Relaxed structures from a DFT study of an adlayer of Cp on Si-terminated HfSi(210) (axes b < c < a)

They can include metastable forms and reference structures, such as a clean host or a free molecule. Learned potentials proposed many of the starting structures, and made any amorphous part.

A slab (C15H15Hf48Si48), relaxed in rev-vdW-DF2 with the first 40 atoms held:
126
Lattice="14.6273 0 0 -0.3528 14.6231 0 0 0 25" pbc="T T F"
Si 0.354 1.42 6
Si 6.852 2.216 6
Si 11.236 5.076 6
Si 3.107 5.872 6
Si 7.491 8.732 6
Si 13.99 9.527 6
Si 3.746 12.387 6
Si 10.244 13.183 6
Hf 12.425 0.544 6.156
Hf 2.293 3.295 6.156
Hf 8.68 4.2 6.156
Hf 13.176 6.951 6.156
Hf 4.935 7.856 6.156
Hf 9.431 10.607 6.156
Hf 1.19 11.512 6.156
Hf 5.686 14.262 6.156
Hf 9.094 0.878 6.669
Hf 13.59 3.629 6.669
Hf 5.349 4.534 6.669
Hf 9.845 7.285 6.669
Hf 1.604 8.19 6.669
Hf 6.1 10.94 6.669
Hf 12.486 11.846 6.669
Hf 2.355 14.596 6.669
Si 4.535 1.957 6.825
Si 11.034 2.753 6.825
Si 0.79 5.613 6.825
Si 7.289 6.409 6.825
Si 11.673 9.269 6.825
Si 3.543 10.065 6.825
Si 7.928 12.925 6.825
Si -0.201 13.721 6.825
Si 4.901 0.217 8.543
Si 9.285 3.077 8.543
Si 1.156 3.873 8.543
Si 5.54 6.732 8.543
Si 12.038 7.528 8.543
Si 1.795 10.388 8.543
Si 8.293 11.184 8.543
Si 12.677 14.044 8.543
Hf 6.725 2.206 8.745
Hf 11.237 4.947 8.737
Hf 7.491 8.6 8.749
Hf 13.859 9.524 8.733
Hf 0.326 1.316 8.769
Hf 2.995 5.848 8.777
Hf 3.748 12.259 8.76
Hf 10.128 13.159 8.78
Hf 11.661 1.625 9.217
Hf 3.389 2.564 9.207
Hf 7.928 5.28 9.218
Hf 14.274 6.228 9.216
Hf 4.177 8.937 9.25
Hf 10.533 9.867 9.213
Hf 0.433 12.588 9.215
Hf 6.784 13.529 9.24
Si 9.062 0.788 9.344
Si 9.767 7.246 9.335
Si 1.585 8.107 9.339
Si 2.26 14.567 9.329
Si 6.017 10.907 9.354
Si 13.482 3.637 9.484
Si 5.357 4.429 9.483
Si 12.491 11.738 9.484
Hf 4.804 0.236 11.177
Hf 9.321 2.987 11.175
Hf 1.101 3.896 11.181
Hf 5.558 6.673 11.198
Hf 11.952 7.565 11.173
Hf 1.837 10.317 11.179
Hf 8.222 11.21 11.175
Hf 12.685 13.996 11.182
Si 7.376 1.091 11.3
Si 10.106 5.58 11.293
Si -0.098 8.407 11.281
Si 13.838 1.977 11.395
Si 3.682 4.75 11.398
Si 6.347 9.261 11.359
Si 10.817 12.055 11.397
Si 2.605 12.911 11.383
Hf 1.481 0.601 11.595
Hf 2.271 7.001 11.608
Hf 8.617 7.903 11.588
Hf 4.888 11.584 11.621
Hf 9.39 14.289 11.607
Si 14.352 6.107 11.949
Si 0.285 12.665 11.944
Si 11.518 1.579 11.967
Si 3.345 2.423 11.958
Si 7.801 5.348 11.953
Si 10.473 9.725 11.963
Si 4.031 8.962 12.068
Si 6.804 13.405 12.057
Hf 6.026 3.273 12.235
Hf 12.31 4.28 12.237
Hf 13.157 10.576 12.22
H 5.302 0.968 14.323
H 7.901 1.668 14.318
H 10.11 3.331 14.349
H 10.537 6 14.316
H 0.072 8.603 14.273
C 14.025 9.453 14.341
C 5.688 1.984 14.356
C 7.059 2.355 14.366
C 11.076 3.829 14.372
C 11.303 5.23 14.371
H 12.001 8.495 14.379
C 12.61 9.395 14.382
C -0.213 10.814 14.422
C 4.915 3.176 14.471
C 12.341 3.18 14.477
C 7.132 3.766 14.487
C 13.346 4.182 14.53
C 5.808 4.279 14.534
C 12.7 5.448 14.478
H 13.193 6.413 14.546
C 12.117 10.729 14.484
H 0.81 11.181 14.461
C 13.234 11.607 14.506
H 12.509 2.11 14.557
H 3.834 3.234 14.555
H 14.415 4.012 14.629
H 8.04 4.355 14.568
H 5.531 5.325 14.64
H 11.075 11.023 14.572
H 13.194 12.688 14.61

A slab (C15H15Hf48Si48), relaxed in rev-vdW-DF2 with the first 40 atoms held:
126
Lattice="14.6273 0 0 -0.3528 14.6231 0 0 0 25" pbc="T T F"
Si 0.354 1.42 6
Si 6.852 2.216 6
Si 11.236 5.076 6
Si 3.107 5.872 6
Si 7.491 8.732 6
Si 13.99 9.527 6
Si 3.746 12.387 6
Si 10.244 13.183 6
Hf 12.425 0.544 6.156
Hf 2.293 3.295 6.156
Hf 8.68 4.2 6.156
Hf 13.176 6.951 6.156
Hf 4.935 7.856 6.156
Hf 9.431 10.607 6.156
Hf 1.19 11.512 6.156
Hf 5.686 14.262 6.156
Hf 9.094 0.878 6.669
Hf 13.59 3.629 6.669
Hf 5.349 4.534 6.669
Hf 9.845 7.285 6.669
Hf 1.604 8.19 6.669
Hf 6.1 10.94 6.669
Hf 12.486 11.846 6.669
Hf 2.355 14.596 6.669
Si 4.535 1.957 6.825
Si 11.034 2.753 6.825
Si 0.79 5.613 6.825
Si 7.289 6.409 6.825
Si 11.673 9.269 6.825
Si 3.543 10.065 6.825
Si 7.928 12.925 6.825
Si -0.201 13.721 6.825
Si 4.901 0.217 8.543
Si 9.285 3.077 8.543
Si 1.156 3.873 8.543
Si 5.54 6.732 8.543
Si 12.038 7.528 8.543
Si 1.795 10.388 8.543
Si 8.293 11.184 8.543
Si 12.677 14.044 8.543
Hf 11.229 4.948 8.745
Hf 2.976 5.869 8.749
Hf 13.86 9.525 8.738
Hf 3.746 12.257 8.733
Hf 0.334 1.307 8.777
Hf 6.724 2.215 8.76
Hf 7.47 8.614 8.78
Hf 10.141 13.153 8.768
Hf 11.668 1.622 9.207
Hf 3.393 2.564 9.25
Hf 7.921 5.28 9.241
Hf 14.273 6.225 9.219
Hf 4.169 8.939 9.213
Hf 10.529 9.868 9.216
Hf 0.442 12.592 9.216
Hf 6.78 13.532 9.215
Si 9.067 0.782 9.329
Si 9.756 7.25 9.344
Si 1.568 8.111 9.336
Si 2.273 14.575 9.339
Si 5.318 4.451 9.354
Si 13.485 3.634 9.483
Si 5.992 10.942 9.483
Si 12.497 11.737 9.483
Hf 4.829 0.259 11.179
Hf 9.308 2.98 11.177
Hf 1.096 3.89 11.198
Hf 5.567 6.662 11.175
Hf 11.947 7.564 11.175
Hf 1.835 10.304 11.173
Hf 8.244 11.191 11.182
Hf 12.704 13.988 11.181
Si 10.1 5.572 11.302
Si -0.107 8.413 11.297
Si 2.615 12.9 11.282
Si 7.404 1.087 11.382
Si 13.847 1.967 11.395
Si 3.664 4.741 11.36
Si 6.35 9.276 11.395
Si 10.829 12.053 11.391
Hf 1.504 0.611 11.608
Hf 6.021 3.338 11.621
Hf 2.252 6.978 11.589
Hf 8.617 7.904 11.607
Hf 9.398 14.29 11.595
Si 0.32 12.666 11.949
Si 6.861 13.386 11.944
Si 11.529 1.572 11.958
Si 14.345 6.101 11.954
Si 4.029 8.876 11.961
Si 10.485 9.725 11.967
Si 3.421 2.419 12.068
Si 7.797 5.296 12.057
Hf 12.316 4.273 12.233
Hf 13.164 10.586 12.239
Hf 4.818 11.579 12.219
H 10.517 5.951 14.328
H 0.199 8.784 14.338
C 3.691 12.425 14.345
H 2.833 13.088 14.28
H 10.132 3.288 14.354
C 11.095 3.793 14.375
C 11.299 5.197 14.374
H 12.145 8.436 14.378
C 12.671 9.387 14.392
C 14.078 9.572 14.386
H 2.76 10.386 14.376
C 3.651 11.009 14.38
C 5.047 12.83 14.426
H 12.559 2.098 14.545
C 12.372 3.165 14.471
C 13.361 4.184 14.519
C 12.694 5.439 14.472
H 13.172 6.411 14.542
C 4.991 10.533 14.479
C 12.059 10.671 14.478
H 10.993 10.87 14.548
C 14.336 10.964 14.473
H 0.688 11.429 14.536
C 13.089 11.647 14.519
C 5.854 11.659 14.504
H 5.401 13.857 14.468
H 14.434 4.033 14.616
H 5.298 9.494 14.564
H 6.936 11.633 14.605
H 12.951 12.722 14.607

A slab (C15H15Hf48Si48), relaxed in rev-vdW-DF2 with the first 40 atoms held:
126
Lattice="14.6273 0 0 -0.3528 14.6231 0 0 0 25" pbc="T T F"
Si 0.354 1.42 6
Si 6.852 2.216 6
Si 11.236 5.076 6
Si 3.107 5.872 6
Si 7.491 8.732 6
Si 13.99 9.527 6
Si 3.746 12.387 6
Si 10.244 13.183 6
Hf 12.425 0.544 6.156
Hf 2.293 3.295 6.156
Hf 8.68 4.2 6.156
Hf 13.176 6.951 6.156
Hf 4.935 7.856 6.156
Hf 9.431 10.607 6.156
Hf 1.19 11.512 6.156
Hf 5.686 14.262 6.156
Hf 9.094 0.878 6.669
Hf 13.59 3.629 6.669
Hf 5.349 4.534 6.669
Hf 9.845 7.285 6.669
Hf 1.604 8.19 6.669
Hf 6.1 10.94 6.669
Hf 12.486 11.846 6.669
Hf 2.355 14.596 6.669
Si 4.535 1.957 6.825
Si 11.034 2.753 6.825
Si 0.79 5.613 6.825
Si 7.289 6.409 6.825
Si 11.673 9.269 6.825
Si 3.543 10.065 6.825
Si 7.928 12.925 6.825
Si -0.201 13.721 6.825
Si 4.901 0.217 8.543
Si 9.285 3.077 8.543
Si 1.156 3.873 8.543
Si 5.54 6.732 8.543
Si 12.038 7.528 8.543
Si 1.795 10.388 8.543
Si 8.293 11.184 8.543
Si 12.677 14.044 8.543
Hf 0.354 1.288 8.749
Hf 6.722 2.212 8.733
Hf 13.862 9.518 8.745
Hf 3.747 12.258 8.738
Hf 11.238 4.948 8.76
Hf 2.991 5.847 8.78
Hf 7.464 8.627 8.769
Hf 10.133 13.16 8.777
Hf 11.667 1.625 9.249
Hf 3.395 2.556 9.213
Hf 7.923 5.276 9.215
Hf 14.274 6.218 9.24
Hf 4.17 8.936 9.216
Hf 10.526 9.875 9.207
Hf 0.438 12.591 9.219
Hf 6.784 13.54 9.216
Si 9.075 0.796 9.339
Si 9.75 7.256 9.329
Si 1.571 8.1 9.344
Si 2.277 14.558 9.336
Si 13.508 3.595 9.354
Si 5.353 4.426 9.483
Si 5.992 10.948 9.483
Si 12.494 11.741 9.483
Hf 4.815 0.255 11.174
Hf 9.329 3.006 11.178
Hf 1.085 3.898 11.175
Hf 5.548 6.684 11.182
Hf 11.941 7.548 11.177
Hf 1.832 10.298 11.175
Hf 8.238 11.209 11.181
Hf 12.696 13.984 11.198
Si 7.392 1.097 11.282
Si -0.114 8.403 11.301
Si 2.619 12.891 11.297
Si 13.838 1.949 11.36
Si 3.679 4.744 11.395
Si 10.095 5.599 11.383
Si 6.348 9.288 11.392
Si 10.819 12.062 11.396
Hf 1.48 0.591 11.589
Hf 12.378 4.272 11.621
Hf 2.253 6.977 11.607
Hf 8.618 7.912 11.595
Hf 9.409 14.313 11.607
Si 7.775 5.354 11.944
Si 6.862 13.421 11.95
Si 3.336 2.413 11.96
Si 4.028 8.889 11.966
Si 10.481 9.735 11.958
Si 0.312 12.66 11.954
Si 11.522 1.65 12.068
Si 14.293 6.094 12.057
Hf 6.018 3.269 12.218
Hf 13.162 10.586 12.235
Hf 4.826 11.588 12.239
H 7.655 1.387 14.28
C 6.933 2.198 14.344
H 12.339 8.321 14.336
H 0.339 8.905 14.322
H 3.044 13.271 14.338
H 4.963 1.126 14.356
C 5.522 2.059 14.367
C 7.242 3.579 14.437
C 12.77 9.32 14.365
C 14.156 9.629 14.37
H 2.658 10.595 14.366
C 3.616 11.108 14.384
C 3.822 12.512 14.385
C 4.954 3.363 14.473
H 8.241 4.002 14.488
C 6.018 4.302 14.508
H 5.075 9.409 14.548
C 4.891 10.477 14.476
C 12.05 10.546 14.471
C 14.293 11.037 14.48
C 5.881 11.493 14.523
C 12.992 11.609 14.528
C 5.217 12.749 14.48
H 5.697 13.72 14.548
H 3.896 3.597 14.559
H 5.917 5.379 14.612
H 10.971 10.653 14.551
H 6.954 11.339 14.613
H 0.599 11.585 14.557
H 12.762 12.666 14.63

A slab (C15H15Hf48Si48), relaxed in rev-vdW-DF2 with the first 40 atoms held:
126
Lattice="14.6273 0 0 -0.3528 14.6231 0 0 0 25" pbc="T T F"
Si 0.354 1.42 6
Si 6.852 2.216 6
Si 11.236 5.076 6
Si 3.107 5.872 6
Si 7.491 8.732 6
Si 13.99 9.527 6
Si 3.746 12.387 6
Si 10.244 13.183 6
Hf 12.425 0.544 6.156
Hf 2.293 3.295 6.156
Hf 8.68 4.2 6.156
Hf 13.176 6.951 6.156
Hf 4.935 7.856 6.156
Hf 9.431 10.607 6.156
Hf 1.19 11.512 6.156
Hf 5.686 14.262 6.156
Hf 9.094 0.878 6.669
Hf 13.59 3.629 6.669
Hf 5.349 4.534 6.669
Hf 9.845 7.285 6.669
Hf 1.604 8.19 6.669
Hf 6.1 10.94 6.669
Hf 12.486 11.846 6.669
Hf 2.355 14.596 6.669
Si 4.535 1.957 6.825
Si 11.034 2.753 6.825
Si 0.79 5.613 6.825
Si 7.289 6.409 6.825
Si 11.673 9.269 6.825
Si 3.543 10.065 6.825
Si 7.928 12.925 6.825
Si -0.201 13.721 6.825
Si 4.901 0.217 8.543
Si 9.285 3.077 8.543
Si 1.156 3.873 8.543
Si 5.54 6.732 8.543
Si 12.038 7.528 8.543
Si 1.795 10.388 8.543
Si 8.293 11.184 8.543
Si 12.677 14.044 8.543
Hf 0.353 1.289 8.733
Hf 7.485 8.604 8.744
Hf 13.858 9.524 8.748
Hf 10.116 13.181 8.737
Hf 6.749 2.186 8.769
Hf 11.216 4.963 8.777
Hf 2.979 5.871 8.76
Hf 3.724 12.271 8.78
Hf 11.676 1.625 9.216
Hf 3.388 2.565 9.214
Hf 7.923 5.278 9.207
Hf 14.275 6.219 9.25
Hf 4.175 8.936 9.24
Hf 10.528 9.88 9.217
Hf 0.424 12.596 9.214
Hf 6.784 13.524 9.217
Si 13.508 3.607 9.339
Si 5.322 4.439 9.329
Si 6.011 10.906 9.344
Si 12.45 11.766 9.335
Si 1.573 8.107 9.354
Si 9.105 0.77 9.484
Si 9.74 7.289 9.483
Si 2.247 14.598 9.484
Hf 4.852 0.225 11.182
Hf 9.31 3.022 11.181
Hf 1.085 3.913 11.179
Hf 5.562 6.637 11.177
Hf 11.979 7.544 11.198
Hf 1.822 10.318 11.175
Hf 8.201 11.218 11.174
Hf 12.715 13.958 11.172
Si 13.85 1.932 11.283
Si 6.352 9.229 11.297
Si 10.777 12.064 11.29
Si 7.438 1.085 11.395
Si 3.659 4.744 11.381
Si 10.101 5.623 11.399
Si -0.08 8.396 11.36
Si 2.604 12.933 11.397
Hf 6.007 3.323 11.595
Hf 12.386 4.266 11.608
Hf 2.276 6.994 11.621
Hf 13.135 10.633 11.587
Hf 4.871 11.56 11.605
Si 11.553 1.698 11.948
Si 3.469 2.42 11.942
Si 7.784 5.23 11.959
Si 10.601 9.754 11.952
Si 0.283 12.533 11.965
Si 6.74 13.381 11.968
Si 14.304 6.074 12.068
Si 4.05 8.953 12.056
Hf 1.425 0.613 12.222
Hf 8.566 7.933 12.232
Hf 9.424 14.233 12.235
C 0.244 1.39 14.346
H 13.964 1.984 14.277
H 6.315 7.066 14.332
H 6.835 9.707 14.31
H 11.021 12.333 14.307
C 1.566 1.903 14.406
H 1.839 2.955 14.432
C 7.303 7.521 14.359
C 7.578 8.915 14.361
H 8.329 12.113 14.38
C 8.899 13.039 14.39
C 10.312 13.156 14.368
H 13.75 13.91 14.417
C -0.037 14.599 14.404
H 11.995 0.326 14.506
C 9.78 0.653 14.518
C 2.463 0.798 14.498
C 8.546 6.832 14.473
C 9.585 7.8 14.53
C 8.981 9.087 14.476
C 1.337 14.23 14.494
C 8.35 14.351 14.485
C 10.64 14.534 14.453
H 3.543 0.857 14.596
H 9.694 1.732 14.615
H 8.678 5.757 14.558
H 10.648 7.595 14.636
H 9.505 10.035 14.551
H 1.724 13.218 14.583
H 7.295 14.601 14.563

A slab (C20H20Hf48Si48), relaxed in rev-vdW-DF2 with the first 40 atoms held:
136
Lattice="14.6273 0 0 -0.3528 14.6231 0 0 0 25" pbc="T T F"
Si 0.354 1.42 6
Si 6.852 2.216 6
Si 11.236 5.076 6
Si 3.107 5.872 6
Si 7.491 8.732 6
Si 13.99 9.527 6
Si 3.746 12.387 6
Si 10.244 13.183 6
Hf 12.425 0.544 6.156
Hf 2.293 3.295 6.156
Hf 8.68 4.2 6.156
Hf 13.176 6.951 6.156
Hf 4.935 7.856 6.156
Hf 9.431 10.607 6.156
Hf 1.19 11.512 6.156
Hf 5.686 14.262 6.156
Hf 9.094 0.878 6.669
Hf 13.59 3.629 6.669
Hf 5.349 4.534 6.669
Hf 9.845 7.285 6.669
Hf 1.604 8.19 6.669
Hf 6.1 10.94 6.669
Hf 12.486 11.846 6.669
Hf 2.355 14.596 6.669
Si 4.535 1.957 6.825
Si 11.034 2.753 6.825
Si 0.79 5.613 6.825
Si 7.289 6.409 6.825
Si 11.673 9.269 6.825
Si 3.543 10.065 6.825
Si 7.928 12.925 6.825
Si -0.201 13.721 6.825
Si 4.901 0.217 8.543
Si 9.285 3.077 8.543
Si 1.156 3.873 8.543
Si 5.54 6.732 8.543
Si 12.038 7.528 8.543
Si 1.795 10.388 8.543
Si 8.293 11.184 8.543
Si 12.677 14.044 8.543
Hf 6.726 2.214 8.737
Hf 11.237 4.949 8.737
Hf 13.863 9.525 8.737
Hf 3.747 12.261 8.737
Hf 0.333 1.31 8.771
Hf 2.998 5.848 8.771
Hf 7.47 8.622 8.771
Hf 10.135 13.16 8.771
Hf 11.666 1.626 9.213
Hf 3.393 2.562 9.213
Hf 7.932 5.279 9.217
Hf 14.272 6.229 9.216
Hf 4.175 8.937 9.213
Hf 10.53 9.873 9.213
Hf 0.442 12.59 9.217
Hf 6.782 13.541 9.216
Si 9.068 0.791 9.332
Si 9.758 7.257 9.331
Si 1.578 8.102 9.332
Si 2.268 14.568 9.331
Si 13.483 3.637 9.482
Si 5.36 4.427 9.482
Si 5.993 10.949 9.482
Si 12.497 11.739 9.482
Hf 4.815 0.264 11.172
Hf 9.334 2.992 11.172
Hf 1.103 3.898 11.182
Hf 5.566 6.68 11.182
Hf 11.953 7.575 11.172
Hf 1.844 10.304 11.172
Hf 8.24 11.209 11.182
Hf 12.703 13.992 11.182
Si 7.39 1.105 11.296
Si 10.112 5.586 11.296
Si -0.1 8.416 11.296
Si 2.622 12.898 11.296
Si 13.844 1.975 11.387
Si 3.69 4.748 11.388
Si 6.354 9.287 11.387
Si 10.827 12.059 11.388
Hf 1.484 0.598 11.592
Hf 2.259 6.983 11.592
Hf 8.622 7.909 11.592
Hf 9.396 14.294 11.592
Si 14.347 6.111 11.949
Si 6.857 13.423 11.949
Si 11.527 1.574 11.965
Si 3.343 2.422 11.964
Si 7.811 5.349 11.951
Si 4.037 8.885 11.965
Si 10.48 9.733 11.964
Si 0.321 12.66 11.951
Hf 6.023 3.279 12.232
Hf 12.321 4.274 12.232
Hf 13.16 10.59 12.232
Hf 4.831 11.586 12.231
H 7.558 1.378 14.339
H 10.39 5.77 14.339
H 0.069 8.69 14.339
H 2.9 13.082 14.338
H 4.859 1.217 14.399
C 5.451 2.128 14.402
C 6.866 2.216 14.386
H 10.289 3.068 14.402
C 11.187 3.681 14.403
C 11.243 5.097 14.385
H 11.997 8.528 14.399
C 12.589 9.44 14.402
C 14.004 9.528 14.386
H 2.799 10.38 14.401
C 3.697 10.992 14.403
C 3.753 12.409 14.385
H 12.818 2.144 14.539
C 12.522 3.187 14.475
C 4.928 3.453 14.475
C 7.221 3.588 14.456
H 3.878 3.725 14.538
H 8.23 3.985 14.509
C 13.401 4.302 14.501
C 6.023 4.355 14.503
C 12.607 5.482 14.454
H 12.982 6.5 14.505
H 5.328 9.456 14.539
C 5.032 10.499 14.475
C 12.066 10.763 14.475
C 14.358 10.9 14.456
H 11.016 11.035 14.538
H 0.739 11.298 14.509
C 5.91 11.614 14.501
C 13.16 11.667 14.503
C 5.117 12.794 14.454
H 5.491 13.811 14.505
H 14.483 4.261 14.582
H 5.959 5.437 14.585
H 6.993 11.573 14.582
H 13.095 12.748 14.585

A slab (C20H20Hf48Si48), relaxed in rev-vdW-DF2 with the first 40 atoms held:
136
Lattice="14.6273 0 0 -0.3528 14.6231 0 0 0 25" pbc="T T F"
Si 0.354 1.42 6
Si 6.852 2.216 6
Si 11.236 5.076 6
Si 3.107 5.872 6
Si 7.491 8.732 6
Si 13.99 9.527 6
Si 3.746 12.387 6
Si 10.244 13.183 6
Hf 12.425 0.544 6.156
Hf 2.293 3.295 6.156
Hf 8.68 4.2 6.156
Hf 13.176 6.951 6.156
Hf 4.935 7.856 6.156
Hf 9.431 10.607 6.156
Hf 1.19 11.512 6.156
Hf 5.686 14.262 6.156
Hf 9.094 0.878 6.669
Hf 13.59 3.629 6.669
Hf 5.349 4.534 6.669
Hf 9.845 7.285 6.669
Hf 1.604 8.19 6.669
Hf 6.1 10.94 6.669
Hf 12.486 11.846 6.669
Hf 2.355 14.596 6.669
Si 4.535 1.957 6.825
Si 11.034 2.753 6.825
Si 0.79 5.613 6.825
Si 7.289 6.409 6.825
Si 11.673 9.269 6.825
Si 3.543 10.065 6.825
Si 7.928 12.925 6.825
Si -0.201 13.721 6.825
Si 4.901 0.217 8.543
Si 9.285 3.077 8.543
Si 1.156 3.873 8.543
Si 5.54 6.732 8.543
Si 12.038 7.528 8.543
Si 1.795 10.388 8.543
Si 8.293 11.184 8.543
Si 12.677 14.044 8.543
Hf 0.355 1.293 8.737
Hf 2.981 5.869 8.737
Hf 7.492 8.605 8.737
Hf 10.118 13.181 8.737
Hf 6.743 2.192 8.771
Hf 11.215 4.966 8.771
Hf 13.88 9.504 8.771
Hf 3.725 12.277 8.771
Hf 11.677 1.623 9.217
Hf 3.39 2.573 9.217
Hf 7.92 5.281 9.212
Hf 14.275 6.218 9.212
Hf 4.187 8.934 9.217
Hf 10.527 9.884 9.217
Hf 0.43 12.593 9.212
Hf 6.785 13.529 9.212
Si 13.503 3.601 9.332
Si 5.323 4.446 9.332
Si 6.013 10.912 9.332
Si 12.46 11.758 9.332
Si 9.105 0.772 9.482
Si 9.738 7.293 9.482
Si 1.615 8.083 9.482
Si 2.248 14.605 9.482
Hf 4.849 0.241 11.182
Hf 9.31 3.025 11.182
Hf 1.07 3.919 11.172
Hf 5.588 6.648 11.172
Hf 11.986 7.553 11.182
Hf 1.82 10.336 11.182
Hf 8.207 11.23 11.172
Hf 12.725 13.959 11.172
Si 13.857 1.93 11.297
Si 3.644 4.76 11.296
Si 6.367 9.242 11.297
Si 10.781 12.071 11.296
Si 7.434 1.092 11.388
Si 10.099 5.631 11.388
Si -0.056 8.404 11.388
Si 2.609 12.942 11.388
Hf 6.003 3.326 11.592
Hf 12.367 4.253 11.592
Hf 13.14 10.638 11.592
Hf 4.876 11.565 11.592
Si 11.555 1.693 11.952
Si 3.463 2.453 11.952
Si 7.78 5.229 11.961
Si 14.226 6.076 11.961
Si 4.065 9.005 11.952
Si 10.601 9.765 11.952
Si 0.29 12.541 11.961
Si 6.736 13.388 11.961
Hf 1.438 0.617 12.233
Hf 2.279 6.936 12.233
Hf 8.575 7.929 12.233
Hf 9.416 14.247 12.233
H 14.327 2.333 14.337
H 1.381 4.72 14.349
H 4.035 5.238 14.336
H 6.381 6.979 14.35
H 6.837 9.645 14.336
H 8.516 12.032 14.35
H 11.171 12.549 14.336
H 13.519 14.291 14.35
C 0.216 0.155 14.373
C 0.458 1.554 14.382
C 1.845 5.702 14.373
C 3.238 5.977 14.382
C 7.353 7.467 14.373
C 7.595 8.866 14.382
C 8.982 13.014 14.373
C 10.375 13.288 14.382
C 10.896 0.07 14.482
C 2.49 0.481 14.52
C 9.609 0.672 14.52
C 1.858 1.754 14.483
H 8.766 5.731 14.536
C 8.61 6.803 14.466
C 1.152 6.944 14.466
H 0.076 7.075 14.536
C 3.405 7.382 14.483
C 9.627 7.793 14.52
C 2.118 7.984 14.52
C 8.995 9.066 14.482
H 1.276 13.042 14.536
C 1.121 14.115 14.466
C 8.29 14.256 14.466
H 7.214 14.387 14.536
H 3.558 0.299 14.611
H 11.84 0.598 14.556
H 9.402 1.735 14.611
H 2.365 2.711 14.556
H 10.695 7.611 14.611
H 4.35 7.911 14.556
H 1.911 9.047 14.611
H 9.502 10.023 14.556

A slab (C20H20Hf48Si48), relaxed in rev-vdW-DF2 with the first 40 atoms held:
136
Lattice="14.6273 0 0 -0.3528 14.6231 0 0 0 25" pbc="T T F"
Si 0.354 1.42 6
Si 6.852 2.216 6
Si 11.236 5.076 6
Si 3.107 5.872 6
Si 7.491 8.732 6
Si 13.99 9.527 6
Si 3.746 12.387 6
Si 10.244 13.183 6
Hf 12.425 0.544 6.156
Hf 2.293 3.295 6.156
Hf 8.68 4.2 6.156
Hf 13.176 6.951 6.156
Hf 4.935 7.856 6.156
Hf 9.431 10.607 6.156
Hf 1.19 11.512 6.156
Hf 5.686 14.262 6.156
Hf 9.094 0.878 6.669
Hf 13.59 3.629 6.669
Hf 5.349 4.534 6.669
Hf 9.845 7.285 6.669
Hf 1.604 8.19 6.669
Hf 6.1 10.94 6.669
Hf 12.486 11.846 6.669
Hf 2.355 14.596 6.669
Si 4.535 1.957 6.825
Si 11.034 2.753 6.825
Si 0.79 5.613 6.825
Si 7.289 6.409 6.825
Si 11.673 9.269 6.825
Si 3.543 10.065 6.825
Si 7.928 12.925 6.825
Si -0.201 13.721 6.825
Si 4.901 0.217 8.543
Si 9.285 3.077 8.543
Si 1.156 3.873 8.543
Si 5.54 6.732 8.543
Si 12.038 7.528 8.543
Si 1.795 10.388 8.543
Si 8.293 11.184 8.543
Si 12.677 14.044 8.543
Hf 6.726 2.214 8.738
Hf 11.237 4.949 8.737
Hf 13.863 9.525 8.737
Hf 3.747 12.261 8.737
Hf 0.333 1.31 8.772
Hf 2.998 5.848 8.771
Hf 7.47 8.622 8.771
Hf 10.135 13.16 8.772
Hf 11.665 1.626 9.212
Hf 3.393 2.562 9.211
Hf 7.932 5.279 9.216
Hf 14.272 6.229 9.217
Hf 4.175 8.937 9.212
Hf 10.53 9.874 9.212
Hf 0.441 12.59 9.217
Hf 6.782 13.541 9.218
Si 9.068 0.791 9.332
Si 9.758 7.257 9.332
Si 1.578 8.102 9.331
Si 2.267 14.568 9.332
Si 13.483 3.637 9.482
Si 5.36 4.428 9.481
Si 5.993 10.949 9.482
Si 12.497 11.739 9.482
Hf 4.815 0.263 11.172
Hf 9.333 2.993 11.172
Hf 1.103 3.897 11.182
Hf 5.565 6.681 11.182
Hf 11.952 7.575 11.172
Hf 1.843 10.303 11.172
Hf 8.241 11.209 11.183
Hf 12.702 13.993 11.183
Si 7.388 1.107 11.301
Si 10.112 5.586 11.296
Si -0.1 8.414 11.294
Si 2.621 12.897 11.297
Si 13.844 1.975 11.389
Si 3.688 4.748 11.386
Si 6.354 9.287 11.388
Si 10.827 12.06 11.39
Hf 1.484 0.598 11.592
Hf 2.258 6.982 11.592
Hf 8.622 7.91 11.592
Hf 9.395 14.294 11.593
Si 11.525 1.575 11.962
Si 3.344 2.42 11.96
Si 7.811 5.35 11.951
Si 14.346 6.108 11.952
Si 4.035 8.885 11.962
Si 10.482 9.733 11.963
Si 0.32 12.661 11.953
Si 6.855 13.422 11.953
Hf 6.021 3.286 12.234
Hf 12.32 4.274 12.233
Hf 13.163 10.589 12.233
Hf 4.83 11.584 12.233
H 10.098 3.377 14.34
H 10.619 6.032 14.333
H 0.263 8.845 14.326
H 3.037 13.244 14.338
H 5.127 1.078 14.357
H 7.78 1.614 14.352
C 5.586 2.063 14.379
C 6.978 2.348 14.391
C 11.081 3.841 14.367
C 11.358 5.234 14.379
H 12.226 8.387 14.351
C 12.712 9.359 14.374
C 14.111 9.602 14.377
H 2.671 10.565 14.359
C 3.626 11.085 14.379
C 3.82 12.491 14.384
H 12.451 2.071 14.54
C 12.322 3.147 14.467
C 4.884 3.3 14.463
H 3.807 3.424 14.529
C 7.134 3.754 14.486
C 13.363 4.112 14.525
C 5.842 4.347 14.516
C 12.763 5.4 14.486
H 5.098 9.397 14.535
C 4.906 10.464 14.467
C 12.048 10.617 14.47
H 10.975 10.773 14.542
C 14.311 11.003 14.477
H 0.641 11.51 14.547
C 5.888 11.488 14.517
C 13.038 11.634 14.522
C 5.214 12.739 14.478
H 5.688 13.712 14.547
H 14.425 3.903 14.618
H 8.074 4.291 14.562
H 5.627 5.409 14.6
H 13.292 6.344 14.563
H 6.962 11.342 14.606
H 12.856 12.701 14.616
